Relaxed structures from a DFT study of the aqueous cleavage of the Si-O bond of Si(CH(CH3)2)(OH)2-OSiH3 (a cluster model of a low-k film or a silane's monolayer) by HF2⁻; 3 further explicit waters

They can include metastable forms and fragments. Learned potentials proposed many of the starting structures.

The reactants' complex (3 C, 2 F, 19 H, 6 O and 2 Si atoms, charge -1, singlet), relaxed in B3LYP-D4 in a continuum of water:
32
pbc="F F F"
C 1.934 -0.872 2.762
C 1.716 0.362 1.868
C 1.282 1.588 2.692
Si 0.544 0.011 0.465
O -0.912 -0.417 1.079
O 0.395 1.284 -0.574
O 1.17 -1.188 -0.466
Si 0.976 -2.629 -1.223
F -1.273 3.174 -0.028
F -3.376 2.394 -0.473
O 0.09 0.641 -3.214
O -2.138 -0.931 -3.042
O -3.04 -0.292 -0.515
H 1.002 -1.16 3.277
H 2.688 -0.664 3.54
H 2.28 -1.744 2.185
H 2.679 0.603 1.378
H 0.318 1.408 3.197
H 2.025 1.817 3.475
H 1.168 2.488 2.067
H -1.715 -0.399 0.481
H -0.225 2.032 -0.341
H 1.894 -3.625 -0.619
H 1.303 -2.474 -2.66
H -0.422 -3.106 -1.087
H -3.222 0.674 -0.546
H 0.887 0.162 -3.485
H 0.249 0.892 -2.271
H -1.296 -0.418 -3.143
H -1.878 -1.863 -3.095
H -2.365 2.782 -0.256
H -2.739 -0.53 -1.426

The products' complex (3 C, 2 F, 19 H, 6 O and 2 Si atoms, charge -1, singlet), relaxed in B3LYP-D4 in a continuum of water:
32
pbc="F F F"
C -0.819 2.47 -1.881
C -1.339 1.144 -1.296
C -2.758 0.819 -1.795
Si -1.223 1.102 0.557
O 0.324 1.362 1.013
O -1.857 -0.225 1.264
O -0.346 -2.383 0.858
Si -0.001 -2.926 -0.664
F -2.138 2.306 1.159
F 1.5 -2.093 2.488
O 1.158 0.329 3.274
O 2.42 0.663 -0.651
O 3.375 -1.664 0.634
H 0.214 2.686 -1.565
H -1.451 3.319 -1.57
H -0.832 2.436 -2.984
H -0.663 0.335 -1.634
H -2.784 0.796 -2.897
H -3.484 1.58 -1.464
H -3.108 -0.16 -1.43
H 0.646 1.014 1.904
H -1.351 -1.073 1.142
H -1.296 -3.233 -1.316
H 0.71 -1.899 -1.466
H 0.837 -4.151 -0.61
H 0.418 -2.28 1.537
H 2.017 0.679 3.553
H 1.327 -0.625 3.011
H 3.062 1.387 -0.617
H 1.674 0.962 -0.081
H 3.058 -0.852 0.182
H 2.709 -1.828 1.344

An intermediate (3 C, 2 F, 19 H, 6 O and 2 Si atoms, charge -1, singlet), relaxed in B3LYP-D4 in a continuum of water:
32
pbc="F F F"
C 3.072 1.081 0.364
C 2.316 0.048 -0.492
C 2.505 0.34 -1.987
Si 0.514 -0.079 0.078
O -0.477 -1.33 -0.523
O -0.044 0.877 1.372
O -0.183 1.06 -1.025
Si -0.989 1.126 -2.427
F 1.039 -1.286 1.377
F -3.232 -2.405 2.099
O -0.645 -2.426 3.182
O -3.076 -0.964 0.202
O -2.68 1.506 1.217
H 2.652 2.093 0.231
H 3.027 0.844 1.439
H 4.138 1.131 0.078
H 2.763 -0.94 -0.29
H 1.967 -0.381 -2.623
H 2.146 1.348 -2.252
H 3.573 0.291 -2.262
H -0.293 -2.184 -0.103
H 0.167 0.497 2.237
H -0.619 0.034 -3.368
H -0.694 2.42 -3.099
H -2.463 1.055 -2.222
H -1.699 1.372 1.278
H -1.538 -2.413 2.787
H -0.06 -2.015 2.509
H -3.049 -0.028 0.544
H -2.162 -1.115 -0.155
H -3.178 -1.77 1.266
H -2.799 2.216 0.569
